Relaxed structures from a DFT study of a neutral N atom on C's site in H-covered 4H-SiC(11-20)

They can include metastable forms and reference structures, such as a clean host or a free molecule. Learned potentials proposed many of the starting structures, and made any amorphous part.

A slab (C63H32NSi64, net moment 1 μB), relaxed in r2SCAN+rVV10 with the first 32 atoms held:
160
Lattice="10.6518 0 0 0 10.0684 0 0 0 27.5" pbc="T T F"
H 2.848 2.021 6
H 8.174 2.021 6
H 1.073 4.538 6
H 6.399 4.538 6
H 4.253 7.055 6
H 9.579 7.055 6
H 0.702 9.572 6
H 6.028 9.572 6
H 0.509 2.25 6.335
H 5.835 2.25 6.335
H 4.06 4.767 6.335
H 9.386 4.767 6.335
H 1.266 7.284 6.335
H 6.592 7.284 6.335
H 3.041 9.801 6.335
H 8.367 9.801 6.335
Si 0 0 7.217
Si 5.326 0 7.217
C 0 1.89 7.217
C 5.326 1.89 7.217
Si 3.551 2.517 7.217
Si 8.877 2.517 7.217
C 3.551 4.407 7.217
C 8.877 4.407 7.217
Si 1.775 5.034 7.217
Si 7.101 5.034 7.217
C 1.775 6.924 7.217
C 7.101 6.924 7.217
Si 3.551 7.551 7.217
Si 8.877 7.551 7.217
C 3.551 9.441 7.217
C 8.877 9.441 7.217
Si 2.653 0.005 8.738
Si 7.981 0.005 8.737
C 2.661 1.894 8.741
C 7.987 1.897 8.743
Si 0.892 2.522 8.738
Si 6.217 2.523 8.736
C 0.893 4.404 8.747
Si 4.447 5.032 8.735
Si 9.768 5.041 8.739
C 4.441 6.925 8.74
C 9.765 6.93 8.743
Si 0.885 7.555 8.738
Si 6.208 7.555 8.737
C 0.884 9.435 8.743
C 6.21 9.437 8.746
C 6.216 4.401 8.755
Si 5.323 0.006 10.277
Si 10.648 0.002 10.276
C 0 1.892 10.271
C 5.33 1.908 10.278
Si 3.552 2.52 10.271
Si 8.884 2.522 10.28
C 3.57 4.402 10.275
C 8.869 4.405 10.28
Si 1.788 5.039 10.285
Si 7.12 5.045 10.252
C 1.78 6.929 10.271
C 7.097 6.919 10.281
Si 3.55 7.554 10.274
Si 8.878 7.552 10.278
C 3.551 9.441 10.274
C 8.87 9.44 10.274
Si 2.661 0.003 11.811
Si 7.985 0.007 11.81
C 2.663 1.897 11.809
C 7.98 1.909 11.809
Si 0.882 2.519 11.809
Si 6.213 2.494 11.808
C 0.893 4.404 11.809
N 6.217 4.402 11.806
Si 4.407 5.046 11.81
Si 9.771 5.025 11.809
C 4.451 6.919 11.809
C 9.769 6.923 11.809
Si 0.893 7.552 11.81
Si 6.215 7.561 11.808
C 0.886 9.439 11.809
C 6.212 9.442 11.809
Si 0 0.002 13.346
Si 5.326 0.007 13.343
C -0.001 1.893 13.347
C 5.33 1.908 13.337
Si 8.882 2.52 13.342
C 3.566 4.403 13.341
C 8.867 4.403 13.336
Si 1.785 5.039 13.336
C 1.78 6.93 13.346
C 7.098 6.92 13.335
Si 3.553 7.552 13.349
Si 8.881 7.552 13.343
C 3.554 9.441 13.345
C 8.873 9.44 13.344
Si 3.551 2.52 13.351
Si 7.12 5.047 13.369
Si 2.662 0.003 14.883
Si 7.988 0.004 14.883
C 2.662 1.895 14.881
C 7.988 1.898 14.879
Si 0.888 2.52 14.881
Si 6.21 2.52 14.883
C 0.89 4.407 14.874
C 6.213 4.404 14.861
Si 4.438 5.028 14.885
Si 9.758 5.039 14.879
C 4.439 6.925 14.883
C 9.765 6.93 14.879
Si 0.889 7.553 14.883
Si 6.212 7.553 14.882
C 0.887 9.439 14.881
C 6.213 9.441 14.877
Si 5.32 0.004 16.415
Si 10.647 0.005 16.416
C 5.323 1.892 16.418
C 10.649 1.893 16.418
Si 3.557 2.527 16.411
Si 8.882 2.524 16.415
C 3.549 4.407 16.421
C 8.878 4.404 16.417
Si 1.78 5.039 16.414
Si 7.113 5.041 16.4
C 1.779 6.927 16.42
C 7.105 6.927 16.415
Si 3.546 7.558 16.417
Si 8.873 7.56 16.413
C 3.551 9.439 16.421
C 8.877 9.441 16.42
Si 2.658 0.018 17.944
Si 7.984 0.017 17.944
C 2.645 1.89 17.921
C 7.971 1.889 17.924
Si 0.892 2.527 17.939
Si 6.219 2.528 17.937
C 0.861 4.389 17.917
C 6.189 4.39 17.904
Si 9.768 5.049 17.942
Si 4.444 5.051 17.943
C 4.458 6.923 17.925
C 9.782 6.922 17.921
Si 0.882 7.56 17.94
Si 6.21 7.559 17.938
C 0.914 9.423 17.918
C 6.24 9.422 17.917
H 3.153 2.261 18.819
H 8.477 2.261 18.822
H 1.375 4.736 18.823
H 6.71 4.741 18.805
H 3.951 7.294 18.824
H 9.273 7.293 18.819
H 0.4 9.77 18.824
H 5.725 9.769 18.822
H 0.204 2.057 19.179
H 5.527 2.064 19.177
H 3.763 4.583 19.185
H 9.077 4.588 19.182
H 1.571 7.09 19.18
H 6.903 7.088 19.175
H 3.347 9.623 19.185
H 8.671 9.621 19.184

A slab (C63H31NSi64), relaxed in r2SCAN+rVV10 with the first 32 atoms held:
159
Lattice="10.6518 0 0 0 10.0684 0 0 0 27.5" pbc="T T F"
H 2.848 2.021 6
H 8.174 2.021 6
H 1.073 4.538 6
H 6.399 4.538 6
H 4.253 7.055 6
H 9.579 7.055 6
H 0.702 9.572 6
H 6.028 9.572 6
H 0.509 2.25 6.335
H 5.835 2.25 6.335
H 4.06 4.767 6.335
H 9.386 4.767 6.335
H 1.266 7.284 6.335
H 6.592 7.284 6.335
H 3.041 9.801 6.335
H 8.367 9.801 6.335
Si 0 0 7.217
Si 5.326 0 7.217
C 0 1.89 7.217
C 5.326 1.89 7.217
Si 3.551 2.517 7.217
Si 8.877 2.517 7.217
C 3.551 4.407 7.217
C 8.877 4.407 7.217
Si 1.775 5.034 7.217
Si 7.101 5.034 7.217
C 1.775 6.924 7.217
C 7.101 6.924 7.217
Si 3.551 7.551 7.217
Si 8.877 7.551 7.217
C 3.551 9.441 7.217
C 8.877 9.441 7.217
Si 2.654 0.004 8.74
Si 7.98 0.004 8.74
C 2.662 1.894 8.742
C 7.988 1.895 8.742
Si 0.892 2.521 8.739
Si 6.218 2.521 8.738
C 0.892 4.402 8.744
C 6.218 4.402 8.742
Si 4.447 5.038 8.738
Si 9.773 5.038 8.739
C 4.439 6.929 8.743
C 9.765 6.929 8.743
Si 0.883 7.555 8.74
Si 6.209 7.555 8.739
C 0.883 9.436 8.745
C 6.209 9.436 8.744
Si 5.322 0.001 10.279
Si 10.648 0.001 10.279
C 0 1.893 10.275
C 5.326 1.893 10.274
Si 3.552 2.518 10.277
Si 8.879 2.519 10.278
C 3.554 4.405 10.274
C 8.88 4.406 10.275
Si 1.779 5.035 10.279
Si 7.105 5.035 10.275
C 1.775 6.928 10.276
C 7.101 6.928 10.275
Si 3.549 7.552 10.279
Si 8.875 7.553 10.279
C 3.547 9.439 10.276
C 8.873 9.44 10.276
Si 2.661 0 11.816
Si 7.988 0.001 11.816
C 2.663 1.893 11.813
C 7.989 1.895 11.813
Si 0.888 2.517 11.814
Si 6.213 2.517 11.811
C 0.889 4.404 11.814
C 6.215 4.404 11.807
Si 4.439 5.034 11.812
Si 9.767 5.036 11.814
C 4.438 6.928 11.815
C 9.764 6.929 11.815
Si 0.888 7.551 11.815
Si 6.214 7.552 11.814
C 0.886 9.438 11.816
C 6.212 9.438 11.815
C 5.324 1.892 13.349
C 3.549 4.402 13.348
Si 7.103 5.036 13.34
Si 0 0 13.354
C 0 1.894 13.353
Si 3.549 2.514 13.351
Si 8.877 2.519 13.35
C 8.879 4.407 13.351
Si 1.773 5.034 13.353
C 1.775 6.927 13.355
C 7.103 6.93 13.353
Si 3.551 7.55 13.353
Si 8.878 7.553 13.354
C 3.549 9.437 13.355
C 8.876 9.44 13.355
Si 5.325 10.067 13.354
Si 7.987 0.004 14.892
C 2.661 1.89 14.889
C 7.988 1.897 14.887
Si 0.887 2.517 14.891
Si 6.213 2.52 14.882
C 0.887 4.406 14.894
C 6.22 4.408 14.867
Si 4.441 5.032 14.88
Si 9.761 5.041 14.893
C 4.439 6.926 14.889
C 9.764 6.934 14.895
Si 0.89 7.551 14.895
Si 6.213 7.55 14.893
C 0.885 9.438 14.893
C 6.213 9.439 14.893
Si 2.662 10.065 14.894
Si 5.322 0.008 16.431
Si 10.642 0.004 16.428
C 5.325 1.897 16.428
C 10.645 1.893 16.43
Si 3.554 2.52 16.42
Si 8.88 2.532 16.418
C 3.556 4.4 16.425
C 8.865 4.409 16.434
Si 1.786 5.036 16.431
Si 7.098 5.033 16.413
C 1.784 6.925 16.434
C 7.102 6.916 16.436
Si 3.557 7.546 16.432
Si 8.87 7.56 16.433
C 3.555 9.432 16.436
C 8.868 9.448 16.439
N 6.175 4.381 17.756
C 2.644 1.886 17.93
C 7.95 1.933 17.928
Si 6.225 2.628 17.91
C 0.86 4.388 17.931
Si 4.541 5.014 17.905
C 4.49 6.882 17.927
C 9.783 6.925 17.938
C 0.912 9.422 17.929
C 6.236 9.427 17.937
Si 2.657 0.013 17.955
Si 7.969 0.049 17.956
Si 0.891 2.525 17.951
Si 9.761 5.051 17.963
Si 0.884 7.56 17.952
Si 6.227 7.557 17.967
H 3.154 2.26 18.826
H 8.466 2.298 18.824
H 1.373 4.734 18.839
H 3.976 7.197 18.843
H 9.278 7.297 18.837
H 0.398 9.767 18.836
H 5.716 9.775 18.841
H 0.201 2.053 19.189
H 5.513 2.292 19.175
H 3.975 4.48 19.173
H 9.074 4.586 19.2
H 1.576 7.095 19.193
H 6.92 7.093 19.203
H 3.341 9.614 19.197
H 8.671 9.682 19.198
